Relaxed structures: Ia-3 Sc2O3(100) on Pnma SrCO3(101)

1 cell of Sc2O3(100) on 2 of SrCO3(101), with [010] along [010]; the film is strained by +4.4% and +3.8% in the plane and −3.8% along its normal. The learned potential PET-MAD placed the film on the substrate, for up to three pairs of terminations. DFT then relaxed up to 6 Å on each side of the interface, with the rest of the substrate held and the rest of the film rigid, and the same atoms of each slab alone.

The interface (32 C, 192 O, 64 Sc and 32 Sr atoms), relaxed in r2SCAN+rVV10:
320
Lattice="10.2148 0 0 0 10.2787 0 0 0 53.76" pbc="T T F"
O 2.699 10.059 7.309
O 4.949 10.053 7.314
O 7.807 10.059 7.309
O 10.057 10.053 7.314
C 3.825 0.295 7.63
C 8.932 0.295 7.63
Sr 1.27 1.914 7.792
Sr 6.378 1.914 7.792
O 0.164 4.204 8.137
O 5.272 4.204 8.137
O 2.385 4.184 8.163
O 7.492 4.184 8.163
O 3.827 1.422 8.291
O 8.934 1.422 8.291
C 1.277 4.77 8.412
C 6.384 4.77 8.412
Sr 1.274 8.334 8.449
Sr 6.381 8.334 8.449
O 1.282 5.925 9.02
O 6.389 5.925 9.02
O 3.829 7.765 9.149
O 8.937 7.765 9.149
Sr 3.829 5.321 9.932
Sr 8.936 5.321 9.932
C 3.829 8.764 9.953
C 8.936 8.764 9.953
O 1.277 1.886 10.226
O 6.384 1.886 10.226
O 2.717 9.292 10.333
O 4.94 9.289 10.337
O 7.824 9.292 10.333
O 10.048 9.289 10.337
Sr 3.83 1.368 10.892
Sr 8.938 1.368 10.892
C 1.278 3.012 10.86
C 6.385 3.012 10.86
O 2.391 3.546 11.209
O 7.498 3.546 11.209
O 0.164 3.553 11.197
O 5.271 3.553 11.197
O 2.717 6.633 12.086
O 4.944 6.63 12.091
O 7.825 6.633 12.086
O 10.051 6.63 12.091
Sr 1.277 8.806 12.42
Sr 6.384 8.806 12.42
C 3.831 7.151 12.471
C 8.938 7.151 12.471
O 0.158 0.875 12.957
O 2.395 0.875 12.957
O 5.266 0.875 12.957
O 7.503 0.875 12.957
Sr 1.277 4.817 13.23
Sr 6.384 4.817 13.23
O 3.831 8.241 13.162
O 8.938 8.241 13.162
C 1.277 1.408 13.33
C 6.384 1.408 13.33
O 3.831 4.31 14.012
O 8.938 4.31 14.012
O 1.277 2.426 14.123
O 6.384 2.426 14.123
C 3.831 5.328 14.805
C 8.938 5.328 14.805
Sr 3.831 1.919 14.905
Sr 8.938 1.919 14.905
O 1.277 8.774 14.973
O 6.384 8.774 14.973
O 2.712 5.861 15.177
O 4.949 5.861 15.177
O 7.82 5.861 15.177
O 10.056 5.861 15.177
Sr 3.831 8.209 15.714
Sr 8.938 8.209 15.714
C 1.277 9.864 15.663
C 6.384 9.864 15.663
O 0.158 0.116 16.038
O 2.395 0.116 16.038
O 5.266 0.116 16.038
O 7.503 0.116 16.038
O 2.712 3.217 16.933
O 4.949 3.217 16.933
O 7.82 3.217 16.933
O 10.056 3.217 16.933
C 3.831 3.748 17.308
C 8.938 3.748 17.308
Sr 1.277 5.403 17.257
Sr 6.384 5.403 17.257
O 0.158 7.751 17.794
O 2.395 7.751 17.794
O 5.266 7.751 17.794
O 7.503 7.751 17.794
O 3.831 4.838 17.999
O 8.938 4.838 17.999
Sr 1.277 1.415 18.067
Sr 6.384 1.415 18.067
C 1.277 8.283 18.167
C 6.384 8.283 18.167
O 3.831 0.907 18.849
O 8.938 0.907 18.849
O 1.277 9.302 18.96
O 6.384 9.302 18.96
C 3.831 1.925 19.642
C 8.938 1.925 19.642
Sr 3.831 8.794 19.742
Sr 8.938 8.794 19.742
O 1.277 5.37 19.81
O 6.384 5.37 19.81
O 2.712 2.458 20.015
O 4.949 2.458 20.015
O 7.82 2.458 20.015
O 10.056 2.458 20.015
Sr 3.843 4.793 20.472
Sr 8.901 4.781 20.524
C 1.276 6.457 20.483
C 6.371 6.457 20.524
O 0.163 6.995 20.847
O 2.394 6.987 20.856
O 5.251 6.972 20.885
O 7.486 6.978 20.915
O 10.037 10.186 21.714
O 2.728 10.048 21.782
O 7.817 10.082 21.829
Sr 1.298 2.008 22.127
O 4.937 9.92 22.075
C 8.923 0.377 22.166
Sr 6.31 1.891 22.169
C 3.823 0.264 22.285
O 5.242 4.208 22.498
O 2.326 4.379 22.473
O 7.472 4.204 22.562
O 0.108 4.342 22.591
C 6.354 4.778 22.823
Sr 1.266 8.327 22.772
O 3.79 1.374 22.896
O 8.906 1.429 22.9
C 1.22 4.907 22.874
Sr 6.614 8.277 23.235
O 6.322 5.879 23.458
O 1.253 5.964 23.605
O 9.136 8.101 23.692
Sr 3.755 5.429 24.23
Sr 8.888 5.506 24.494
C 9.219 9.099 24.502
O 3.068 8.404 24.57
O 1.109 2.231 24.727
O 0.141 9.659 24.717
O 6.422 1.837 24.995
C 4.222 8.496 25.138
O 8.166 9.564 25.086
O 4.977 7.456 25.168
C 6.127 3.096 25.279
O 4.886 3.415 25.332
C 1.151 3.352 25.379
Sr 8.911 1.736 25.527
O 7.065 3.924 25.474
O 2.287 3.93 25.551
O 4.638 9.64 25.569
O 0.059 3.848 25.824
O 7.637 6.934 25.804
Sr 2.158 0.176 25.854
Sc 5.992 0.653 26.826
Sc 6.129 6.198 26.884
Sc 3.565 3.277 27.179
Sc 8.473 8.155 27.152
O 7.473 1.811 27.633
O 2.061 1.907 27.609
O 5.232 4.521 27.722
O 10.035 6.931 27.702
O 6.876 9.463 27.719
O 4.76 7.168 27.909
O 2.415 9.328 27.852
O 4.72 1.69 27.961
O 9.663 9.606 28.084
O 2.549 4.407 28.434
O 7.386 6.889 28.418
Sc 0.978 8.326 28.819
Sc 3.117 0.477 29.019
Sc 8.318 0.489 29.031
Sc 6.198 3.123 29
Sc 1.196 3.057 29.083
Sc 3.919 5.748 29.109
Sc 9.053 5.909 29.137
Sc 5.978 8.242 29.174
O 9.892 1.719 29.848
O 7.507 4.483 29.807
O 2.301 6.898 29.878
O 4.733 9.738 29.908
O 0.003 4.508 30.194
O 2.431 2.105 30.308
O 4.795 4.045 30.301
O 9.796 7.317 30.33
O 7.494 9.28 30.317
O 7.147 1.78 30.389
O 1.984 9.662 30.441
O 5 6.889 30.557
Sc 8.685 3.121 30.988
Sc 3.468 8.301 31.066
Sc 6.094 0.21 31.407
Sc 0.982 0.919 31.414
Sc 6.111 5.305 31.409
Sc 1.04 6.107 31.355
Sc 3.578 3.136 31.749
Sc 8.646 8.291 31.77
O 5.06 1.764 32.367
O 2.028 4.518 32.367
O 7.134 6.913 32.365
O 10.17 9.65 32.367
O 9.788 2.144 32.511
O 7.515 4.14 32.512
O 2.417 7.277 32.514
O 4.671 9.284 32.513
O 2.317 1.734 32.919
O 4.772 4.549 32.918
O 9.877 6.871 32.919
O 7.426 9.691 32.918
Sc 3.896 0.573 33.759
Sc 9.004 0.572 33.76
Sc 0.991 3.139 33.762
Sc 6.098 3.14 33.757
Sc 3.193 5.707 33.759
Sc 8.3 5.71 33.758
Sc 0.992 8.281 33.758
Sc 6.098 8.284 33.76
O 7.426 1.734 34.599
O 9.879 4.55 34.602
O 4.769 6.871 34.599
O 2.32 9.69 34.6
O 4.683 2.144 35.007
O 2.409 4.138 35.005
O 7.523 7.277 35.004
O 9.779 9.283 35.004
O 10.17 1.766 35.15
O 7.132 4.517 35.15
O 2.026 6.911 35.152
O 5.063 9.65 35.151
Sc 8.651 3.141 35.78
Sc 3.544 8.281 35.778
Sc 0.99 0.202 36.127
Sc 6.098 0.943 36.127
Sc 0.991 5.341 36.127
Sc 6.095 6.082 36.126
Sc 3.545 3.141 36.476
Sc 8.651 8.279 36.474
O 2.026 1.774 37.101
O 5.062 4.51 37.103
O 10.167 6.904 37.103
O 7.135 9.657 37.103
O 7.524 2.138 37.25
O 9.778 4.144 37.249
O 4.68 7.283 37.246
O 2.408 9.279 37.248
O 4.769 1.732 37.655
O 2.319 4.551 37.654
O 7.424 6.873 37.655
O 9.88 9.688 37.654
Sc 3.192 0.571 38.494
Sc 8.3 0.568 38.495
Sc 0.991 3.144 38.496
Sc 6.1 3.142 38.494
Sc 3.897 5.712 38.496
Sc 9.004 5.712 38.495
Sc 0.99 8.279 38.493
Sc 6.098 8.278 38.498
O 9.876 1.732 39.334
O 7.427 4.551 39.336
O 2.319 6.874 39.335
O 4.772 9.689 39.337
O 2.416 2.138 39.74
O 4.671 4.144 39.74
O 9.79 7.283 39.743
O 7.516 9.277 39.741
O 7.133 1.771 39.888
O 10.171 4.51 39.887
O 5.062 6.905 39.886
O 2.025 9.656 39.886
Sc 8.655 3.132 40.493
Sc 3.519 8.299 40.518
Sc 6.071 0.247 40.839
Sc 0.992 6.097 40.846
Sc 0.998 0.943 40.865
Sc 6.059 5.314 40.856
Sc 3.62 3.076 41.187
Sc 8.621 8.327 41.227
O 2.095 4.506 41.724
O 5.103 1.767 41.822
O 10.137 9.653 41.832
O 7.502 4.142 41.891
O 4.654 9.304 41.937
O 9.827 2.155 41.958
O 7.094 6.955 42.022
O 2.326 7.31 42.042
O 4.796 4.557 42.346
O 2.357 1.718 42.369
O 9.814 6.937 42.424
O 7.388 9.745 42.382
Sc 1.122 3.173 43.122
Sc 3.264 5.605 43.115
Sc 8.237 5.556 43.055
Sc 5.918 8.405 43.137
Sc 8.888 0.697 43.201
Sc 0.849 8.295 43.226
Sc 4.048 0.771 43.404
Sc 6.093 3.148 43.474
O 9.886 4.558 43.795
O 4.552 6.996 43.88
O 7.676 1.967 44.086
O 2.361 9.805 44.252
O 4.646 2.252 44.403
O 2.294 4.383 44.4
O 7.271 4.626 44.527
O 9.8 9.525 44.496
O 0.193 1.942 44.619
O 5.035 9.49 44.6
O 1.7 7.219 44.901
Sc 3.546 8.258 44.916
Sc 8.778 3.429 45.13
Sc 0.897 0.329 45.282
Sc 0.853 5.354 45.283
O 9.919 4.357 46.448

The strained slab of Ia-3 Sc2O3(100) alone (96 O and 64 Sc atoms), relaxed in r2SCAN+rVV10:
160
Lattice="10.2148 0 0 0 10.2787 0 0 0 34.56" pbc="T T F"
O 7.376 7.059 6.957
Sc 6.183 0.813 8.124
Sc 6.215 6.064 8.114
Sc 8.511 7.987 8.276
Sc 3.542 3.158 8.484
O 5.38 4.2 8.522
O 2.062 1.922 8.814
O 6.88 9.474 8.788
O 7.491 1.889 8.916
O 10.028 6.784 8.88
O 4.789 7.035 9.02
O 2.438 9.171 9.009
O 4.734 1.614 9.175
O 9.608 9.441 9.328
O 2.536 4.415 9.526
O 7.409 6.858 9.604
Sc 0.99 8.269 9.932
Sc 3.049 0.372 10.013
Sc 8.4 0.441 10.201
Sc 6.217 3.111 10.191
Sc 1.165 3.016 10.259
Sc 3.821 5.807 10.294
Sc 5.964 8.238 10.285
Sc 9.055 5.867 10.35
O 9.903 1.677 11.021
O 7.474 4.482 10.986
O 4.728 9.697 11.042
O 2.287 6.861 11.062
O 4.748 4.096 11.372
O 10.204 4.464 11.388
O 7.47 9.259 11.449
O 2.421 2.118 11.472
O 9.79 7.279 11.516
O 7.15 1.764 11.582
O 1.971 9.648 11.582
O 4.991 6.907 11.689
Sc 8.675 3.093 12.178
Sc 3.461 8.332 12.219
Sc 6.078 0.193 12.54
Sc 1.017 6.097 12.548
Sc 1.002 0.895 12.563
Sc 6.092 5.318 12.559
Sc 3.558 3.116 12.89
Sc 8.639 8.285 12.914
O 5.051 1.758 13.522
O 2.019 4.511 13.521
O 7.125 6.907 13.52
O 10.161 9.643 13.521
O 9.779 2.137 13.665
O 7.506 4.133 13.666
O 2.408 7.27 13.668
O 4.662 9.277 13.668
O 2.308 1.727 14.073
O 4.763 4.542 14.073
O 9.868 6.864 14.074
O 7.418 9.684 14.072
Sc 3.887 0.566 14.913
Sc 8.995 0.566 14.914
Sc 0.982 3.132 14.916
Sc 6.089 3.133 14.911
Sc 3.184 5.7 14.914
Sc 8.291 5.703 14.913
Sc 0.984 8.275 14.913
Sc 6.089 8.277 14.914
O 7.417 1.728 15.754
O 9.87 4.543 15.756
O 4.76 6.864 15.753
O 2.311 9.684 15.754
O 4.674 2.137 16.161
O 2.4 4.131 16.16
O 7.514 7.271 16.159
O 9.77 9.277 16.159
O 10.161 1.759 16.304
O 7.124 4.51 16.305
O 2.017 6.904 16.306
O 5.054 9.643 16.305
Sc 8.642 3.134 16.934
Sc 3.535 8.275 16.932
Sc 0.981 0.195 17.281
Sc 6.089 0.936 17.281
Sc 0.982 5.335 17.281
Sc 6.086 6.075 17.281
Sc 3.536 3.135 17.63
Sc 8.642 8.273 17.629
O 2.018 1.768 18.255
O 5.053 4.504 18.257
O 10.158 6.897 18.258
O 7.126 9.65 18.257
O 7.515 2.131 18.404
O 9.769 4.138 18.403
O 4.671 7.277 18.4
O 2.399 9.273 18.402
O 4.761 1.725 18.81
O 2.31 4.545 18.808
O 7.415 6.867 18.809
O 9.871 9.681 18.808
Sc 3.183 0.564 19.648
Sc 8.291 0.561 19.649
Sc 0.982 3.138 19.65
Sc 6.091 3.135 19.648
Sc 3.888 5.705 19.65
Sc 8.995 5.705 19.649
Sc 0.981 8.273 19.647
Sc 6.089 8.272 19.652
O 9.867 1.725 20.488
O 7.418 4.544 20.49
O 2.31 6.867 20.489
O 4.763 9.682 20.492
O 2.407 2.131 20.894
O 4.662 4.137 20.894
O 9.781 7.277 20.897
O 7.507 9.27 20.895
O 7.125 1.765 21.042
O 10.162 4.504 21.041
O 5.054 6.898 21.04
O 2.016 9.65 21.041
Sc 8.646 3.126 21.648
Sc 3.51 8.292 21.672
Sc 6.062 0.241 21.993
Sc 0.989 0.936 22.019
Sc 6.05 5.308 22.01
Sc 0.983 6.09 22
Sc 3.611 3.07 22.341
Sc 8.613 8.32 22.381
O 2.086 4.499 22.878
O 5.094 1.761 22.977
O 7.493 4.136 23.045
O 10.128 9.646 22.987
O 9.819 2.149 23.113
O 4.645 9.297 23.091
O 7.085 6.948 23.177
O 2.317 7.304 23.197
O 2.348 1.711 23.523
O 4.787 4.551 23.5
O 7.379 9.739 23.536
O 9.805 6.93 23.579
Sc 8.228 5.549 24.209
Sc 1.113 3.166 24.276
Sc 3.255 5.599 24.269
Sc 5.909 8.399 24.291
Sc 8.879 0.69 24.355
Sc 0.84 8.288 24.38
Sc 4.04 0.764 24.559
Sc 6.084 3.141 24.628
O 9.878 4.552 24.95
O 4.543 6.989 25.034
O 7.668 1.96 25.24
O 2.352 9.798 25.406
O 4.637 2.246 25.558
O 2.285 4.377 25.555
O 7.262 4.619 25.681
O 9.791 9.519 25.65
O 0.184 1.936 25.774
O 5.026 9.483 25.755
O 1.691 7.212 26.055
Sc 3.537 8.252 26.07
Sc 8.77 3.423 26.284
Sc 0.888 0.322 26.436
Sc 0.844 5.347 26.437
O 9.91 4.35 27.602

The interface (32 C, 192 O, 64 Sc and 32 Sr atoms), relaxed in r2SCAN+rVV10:
320
Lattice="10.2148 0 0 0 10.2787 0 0 0 53.76" pbc="T T F"
O 2.699 10.059 6.568
O 4.949 10.053 6.573
O 7.807 10.059 6.568
O 10.057 10.053 6.573
C 3.825 0.295 6.889
C 8.932 0.295 6.889
Sr 1.27 1.914 7.051
Sr 6.378 1.914 7.051
O 0.164 4.204 7.396
O 2.385 4.184 7.422
O 5.272 4.204 7.396
O 7.492 4.184 7.422
O 3.827 1.422 7.55
O 8.934 1.422 7.55
C 1.277 4.77 7.671
C 6.384 4.77 7.671
Sr 1.274 8.334 7.708
Sr 6.381 8.334 7.708
O 1.282 5.925 8.279
O 6.389 5.925 8.279
O 3.829 7.765 8.408
O 8.937 7.765 8.408
Sr 3.829 5.321 9.191
Sr 8.936 5.321 9.191
C 3.829 8.764 9.212
C 8.936 8.764 9.212
O 1.277 1.886 9.486
O 6.384 1.886 9.486
O 2.717 9.292 9.592
O 4.94 9.289 9.596
O 7.824 9.292 9.592
O 10.048 9.289 9.596
C 1.278 3.012 10.119
C 6.385 3.012 10.119
Sr 3.83 1.368 10.151
Sr 8.938 1.368 10.151
O 2.391 3.546 10.468
O 7.498 3.546 10.468
O 0.164 3.553 10.456
O 5.271 3.553 10.456
O 2.717 6.633 11.345
O 7.825 6.633 11.345
O 4.944 6.63 11.35
O 10.051 6.63 11.35
C 3.831 7.151 11.73
C 8.938 7.151 11.73
Sr 1.277 8.806 11.679
Sr 6.384 8.806 11.679
O 0.158 0.875 12.216
O 2.395 0.875 12.216
O 5.266 0.875 12.216
O 7.503 0.875 12.216
O 3.831 8.241 12.421
O 8.938 8.241 12.421
Sr 1.277 4.817 12.489
Sr 6.384 4.817 12.489
C 1.277 1.408 12.589
C 6.384 1.408 12.589
O 3.831 4.31 13.271
O 8.938 4.31 13.271
O 1.277 2.426 13.382
O 6.384 2.426 13.382
C 3.831 5.328 14.063
C 8.938 5.328 14.063
Sr 3.831 1.919 14.164
Sr 8.938 1.919 14.164
O 1.277 8.774 14.232
O 6.384 8.774 14.232
O 2.712 5.861 14.436
O 4.949 5.861 14.436
O 7.82 5.861 14.436
O 10.056 5.861 14.436
C 1.277 9.864 14.922
C 6.384 9.864 14.922
Sr 3.831 8.209 14.973
Sr 8.938 8.209 14.973
O 0.158 0.116 15.297
O 2.395 0.116 15.297
O 5.266 0.116 15.297
O 7.503 0.116 15.297
O 2.712 3.217 16.192
O 4.949 3.217 16.192
O 7.82 3.217 16.192
O 10.056 3.217 16.192
Sr 1.277 5.403 16.516
Sr 6.384 5.403 16.516
C 3.831 3.748 16.567
C 8.938 3.748 16.567
O 0.158 7.751 17.053
O 2.395 7.751 17.053
O 5.266 7.751 17.053
O 7.503 7.751 17.053
Sr 1.277 1.415 17.326
Sr 6.384 1.415 17.326
O 3.831 4.838 17.258
O 8.938 4.838 17.258
C 1.277 8.283 17.426
C 6.384 8.283 17.426
O 3.831 0.907 18.108
O 8.938 0.907 18.108
O 1.277 9.302 18.219
O 6.384 9.302 18.219
C 3.831 1.925 18.901
C 8.938 1.925 18.901
Sr 3.831 8.794 19.001
Sr 8.938 8.794 19.001
O 1.277 5.37 19.069
O 6.384 5.37 19.069
O 2.712 2.458 19.274
O 4.949 2.458 19.274
O 7.82 2.458 19.274
O 10.056 2.458 19.274
Sr 3.848 4.79 19.805
Sr 8.935 4.821 19.842
C 1.276 6.442 19.77
C 6.384 6.46 19.761
O 0.163 6.986 20.119
O 5.275 6.992 20.132
O 7.5 6.988 20.136
O 2.388 6.945 20.188
O 2.7 10.059 20.954
O 4.931 10.104 20.994
O 7.826 10.141 21.035
O 10.046 10.033 21.159
C 3.799 0.348 21.311
Sr 1.23 1.95 21.313
Sr 6.399 2.032 21.361
C 8.936 0.324 21.503
O 5.344 4.438 21.844
O 3.761 1.477 21.926
O 0.225 4.311 21.883
O 2.45 4.178 21.966
O 7.565 4.378 21.977
O 8.958 1.387 22.216
Sr 1.246 8.173 22.178
Sr 6.442 8.354 22.212
C 1.344 4.752 22.325
C 6.453 4.94 22.289
O 3.704 7.71 23.003
O 6.419 5.953 23.074
O 9.194 7.415 23.14
O 1.383 5.721 23.164
C 3.737 8.848 23.633
Sr 3.895 5.396 23.705
O 6.306 2.04 23.879
O 8.299 9.289 23.864
O 2.629 9.448 23.898
O 4.864 9.371 23.917
Sr 9.088 5.121 24.064
C 8.802 8.15 24.139
Sr 3.89 1.359 24.428
O 0.355 2.867 24.624
C 6.296 3.143 24.591
O 5.184 3.728 24.787
Sr 8.464 1.225 24.941
O 7.406 3.571 25.057
O 8.919 7.68 25.34
C 1.15 3.51 25.392
O 2.362 3.125 25.602
O 0.727 4.629 25.921
O 4.699 1.473 26.532
O 7.42 10.018 26.452
Sc 8.447 8.614 27.381
Sc 3.442 2.571 27.59
Sc 5.97 0.437 27.668
Sc 0.8 5.488 27.875
O 9.34 6.813 28.258
O 2.538 4.275 28.356
O 9.825 9.581 28.382
O 2.062 1.52 28.472
O 7.379 1.793 28.494
O 4.529 9.339 28.468
O 10.022 4.284 29.045
O 1.843 6.804 28.962
O 7.208 9.256 28.97
O 4.674 1.809 29.116
Sc 3.357 0.313 29.619
Sc 8.534 0.461 29.603
Sc 0.46 8.184 29.645
Sc 1.195 2.899 29.734
Sc 3.184 5.538 29.841
Sc 8.662 5.605 29.81
Sc 5.615 8.392 29.834
Sc 6.283 2.714 29.867
O 4.712 4.205 30.547
O 7.165 6.922 30.548
O 9.834 1.819 30.568
O 2.035 9.247 30.567
O 7.468 4.16 30.912
O 4.412 6.958 30.9
O 1.953 4.53 31.023
O 9.919 6.579 30.994
O 7.126 1.328 31.061
O 9.542 9.32 31.098
O 4.77 9.745 31.059
O 2.306 1.776 31.167
Sc 5.938 5.552 31.642
Sc 0.828 0.396 31.737
Sc 8.541 2.585 32.071
Sc 3.394 3.321 32.087
Sc 8.489 7.778 32.078
Sc 3.345 8.504 32.069
Sc 5.941 0.408 32.502
Sc 0.827 5.55 32.471
O 4.424 1.775 33.058
O 9.533 4.171 33.06
O 2.35 6.924 33.06
O 7.46 9.318 33.06
O 9.922 1.412 33.207
O 4.806 4.549 33.204
O 7.078 6.545 33.203
O 1.961 9.684 33.206
O 7.167 1.818 33.612
O 2.063 4.14 33.611
O 9.822 6.955 33.611
O 4.717 9.277 33.61
Sc 3.388 5.549 34.449
Sc 3.389 0.405 34.452
Sc 8.498 0.408 34.451
Sc 0.484 2.982 34.452
Sc 5.59 2.979 34.451
Sc 8.496 5.55 34.454
Sc 1.187 8.116 34.452
Sc 6.295 8.117 34.452
O 2.059 1.818 35.291
O 7.17 4.139 35.294
O 4.717 6.954 35.292
O 9.825 9.277 35.292
O 4.814 1.412 35.697
O 9.914 4.551 35.698
O 1.973 6.545 35.7
O 7.069 9.684 35.697
O 9.531 1.778 35.844
O 4.423 4.172 35.843
O 7.461 6.923 35.842
O 2.354 9.318 35.844
Sc 0.835 0.407 36.47
Sc 5.941 5.548 36.472
Sc 3.386 2.607 36.819
Sc 8.496 3.348 36.819
Sc 3.388 7.746 36.819
Sc 8.496 8.487 36.819
Sc 5.942 0.409 37.167
Sc 0.835 5.548 37.168
O 7.458 1.785 37.796
O 2.353 4.179 37.795
O 9.532 6.915 37.794
O 4.426 9.311 37.795
O 1.971 1.406 37.939
O 7.069 4.545 37.942
O 4.815 6.551 37.942
O 9.913 9.688 37.94
O 4.715 1.815 38.347
O 9.825 4.137 38.346
O 2.06 6.957 38.348
O 7.17 9.28 38.347
Sc 3.389 0.41 39.19
Sc 8.496 0.409 39.185
Sc 1.187 2.977 39.188
Sc 6.294 2.977 39.188
Sc 3.39 5.547 39.187
Sc 8.496 5.544 39.188
Sc 0.483 8.118 39.187
Sc 5.591 8.121 39.188
O 9.824 1.815 40.028
O 4.718 4.138 40.028
O 7.167 6.957 40.027
O 2.062 9.278 40.03
O 7.081 1.405 40.435
O 1.962 4.545 40.433
O 9.921 6.551 40.433
O 4.807 9.69 40.434
O 2.353 1.784 40.578
O 7.461 4.178 40.579
O 4.424 6.918 40.58
O 9.531 9.311 40.579
Sc 5.941 5.548 41.143
Sc 0.833 0.409 41.184
Sc 8.485 2.637 41.551
Sc 3.349 3.365 41.555
Sc 8.533 7.73 41.554
Sc 3.397 8.457 41.55
Sc 0.834 5.548 41.865
Sc 5.943 0.408 42.007
O 9.591 4.174 42.449
O 2.293 6.924 42.449
O 4.752 4.601 42.57
O 7.132 6.495 42.569
O 9.896 1.434 42.659
O 1.988 9.663 42.659
O 4.405 1.806 42.755
O 7.481 9.292 42.753
O 7.157 1.751 43.114
O 2.051 4.119 43.056
O 9.835 6.98 43.055
O 4.731 9.347 43.116
Sc 3.246 0.374 43.825
Sc 8.639 0.443 43.827
Sc 5.582 3.269 43.816
Sc 6.303 7.83 43.814
Sc 0.479 3.106 43.899
Sc 1.189 7.992 43.9
Sc 3.359 5.452 44.023
Sc 8.523 5.646 44.02
O 7.22 4.146 44.494
O 4.667 6.947 44.49
O 1.826 1.669 44.581
O 10.059 9.429 44.587
O 4.524 4.233 45.181
O 9.808 4.421 45.151
O 2.08 6.681 45.155
O 7.36 6.866 45.177
O 9.308 1.592 45.486
O 2.579 9.509 45.483
Sc 0.835 0.412 45.657
Sc 8.326 3.42 46.019
Sc 3.565 7.686 46.013
Sc 5.942 5.551 46.169
O 7.133 4.316 47.166
O 4.748 6.788 47.165

The strained slab of Ia-3 Sc2O3(100) alone (96 O and 64 Sc atoms), relaxed in r2SCAN+rVV10:
160
Lattice="10.2148 0 0 0 10.2787 0 0 0 34.56" pbc="T T F"
O 4.742 1.626 6.927
O 7.149 9.481 6.927
Sc 5.945 0.414 7.927
Sc 3.553 2.535 8.068
Sc 8.337 8.571 8.067
Sc 0.836 5.553 8.418
O 2.579 4.361 8.637
O 9.308 6.743 8.635
O 2.082 1.534 8.947
O 7.364 1.735 8.92
O 4.525 9.371 8.919
O 9.807 9.57 8.948
O 10.072 4.304 9.515
O 1.816 6.801 9.515
O 4.664 1.822 9.604
O 7.226 9.283 9.604
Sc 3.364 0.321 10.076
Sc 8.526 0.506 10.076
Sc 1.199 2.862 10.194
Sc 0.476 8.244 10.195
Sc 6.306 2.692 10.283
Sc 3.236 5.516 10.267
Sc 8.652 5.589 10.266
Sc 5.583 8.413 10.282
O 9.841 1.844 11.044
O 4.728 4.208 10.987
O 7.161 6.897 10.987
O 2.049 9.262 11.044
O 7.484 4.154 11.35
O 4.405 6.951 11.35
O 1.986 4.527 11.449
O 9.902 6.577 11.448
O 7.131 1.356 11.528
O 4.759 9.749 11.528
O 2.308 1.787 11.644
O 9.581 9.319 11.646
Sc 5.945 5.553 12.091
Sc 0.837 0.414 12.229
Sc 8.537 2.6 12.538
Sc 3.404 3.325 12.542
Sc 8.485 7.779 12.541
Sc 3.353 8.506 12.537
Sc 0.836 5.552 12.914
Sc 5.945 0.413 12.955
O 4.427 1.78 13.518
O 9.536 4.176 13.52
O 2.353 6.929 13.52
O 7.463 9.323 13.52
O 9.925 1.417 13.667
O 4.808 4.554 13.665
O 7.081 6.55 13.663
O 1.964 9.689 13.666
O 7.17 1.823 14.072
O 2.066 4.145 14.071
O 9.825 6.96 14.071
O 4.72 9.282 14.071
Sc 3.391 0.41 14.913
Sc 8.5 0.413 14.911
Sc 0.486 2.987 14.912
Sc 5.593 2.984 14.911
Sc 3.391 5.554 14.91
Sc 8.498 5.555 14.915
Sc 1.189 8.121 14.912
Sc 6.297 8.121 14.913
O 2.062 1.823 15.751
O 7.172 4.144 15.755
O 4.719 6.959 15.752
O 9.828 9.282 15.753
O 4.816 1.417 16.157
O 9.916 4.556 16.158
O 1.976 6.55 16.16
O 7.072 9.689 16.157
O 9.534 1.783 16.305
O 4.426 4.177 16.303
O 7.463 6.928 16.303
O 2.356 9.323 16.304
Sc 0.838 0.412 16.931
Sc 5.944 5.553 16.933
Sc 3.388 2.612 17.279
Sc 8.499 3.353 17.28
Sc 3.391 7.751 17.28
Sc 8.498 8.492 17.279
Sc 5.944 0.414 17.627
Sc 0.838 5.553 17.628
O 7.46 1.79 18.256
O 2.355 4.184 18.256
O 9.534 6.92 18.254
O 4.428 9.316 18.256
O 1.973 1.411 18.399
O 7.071 4.55 18.402
O 4.817 6.556 18.403
O 9.916 9.693 18.401
O 4.717 1.821 18.807
O 9.827 4.142 18.806
O 2.062 6.962 18.808
O 7.173 9.284 18.807
Sc 8.498 0.414 19.646
Sc 1.19 2.982 19.649
Sc 6.297 2.982 19.648
Sc 8.499 5.549 19.649
Sc 3.393 5.552 19.647
Sc 0.485 8.123 19.647
Sc 5.593 8.126 19.648
Sc 3.391 0.415 19.65
O 9.827 1.82 20.488
O 4.72 4.143 20.489
O 7.169 6.962 20.487
O 2.065 9.284 20.49
O 7.083 1.41 20.896
O 1.964 4.55 20.893
O 9.924 6.556 20.893
O 4.809 9.695 20.894
O 2.356 1.789 21.038
O 7.464 4.183 21.04
O 4.427 6.923 21.041
O 9.533 9.316 21.039
Sc 0.835 0.414 21.645
Sc 5.943 5.553 21.603
Sc 8.488 2.642 22.012
Sc 3.351 3.37 22.016
Sc 8.536 7.735 22.015
Sc 3.4 8.462 22.011
Sc 0.837 5.553 22.325
Sc 5.946 0.413 22.467
O 9.593 4.179 22.91
O 2.296 6.929 22.909
O 4.754 4.606 23.03
O 7.134 6.5 23.029
O 9.899 1.439 23.12
O 1.99 9.668 23.119
O 4.408 1.81 23.215
O 7.484 9.297 23.213
O 2.053 4.124 23.516
O 9.837 6.985 23.516
O 7.16 1.756 23.574
O 4.734 9.352 23.577
Sc 3.248 0.379 24.285
Sc 8.642 0.448 24.287
Sc 5.584 3.274 24.276
Sc 6.306 7.835 24.275
Sc 0.482 3.111 24.359
Sc 1.192 7.997 24.36
Sc 3.362 5.457 24.483
Sc 8.526 5.651 24.48
O 1.829 1.674 25.042
O 7.223 4.151 24.954
O 4.669 6.952 24.951
O 10.061 9.434 25.048
O 4.527 4.238 25.642
O 9.81 4.426 25.611
O 2.083 6.686 25.616
O 7.362 6.871 25.637
O 9.311 1.597 25.946
O 2.581 9.514 25.944
Sc 0.837 0.417 26.118
Sc 8.329 3.425 26.479
Sc 3.567 7.691 26.473
Sc 5.945 5.556 26.629
O 7.136 4.321 27.626
O 4.751 6.793 27.625
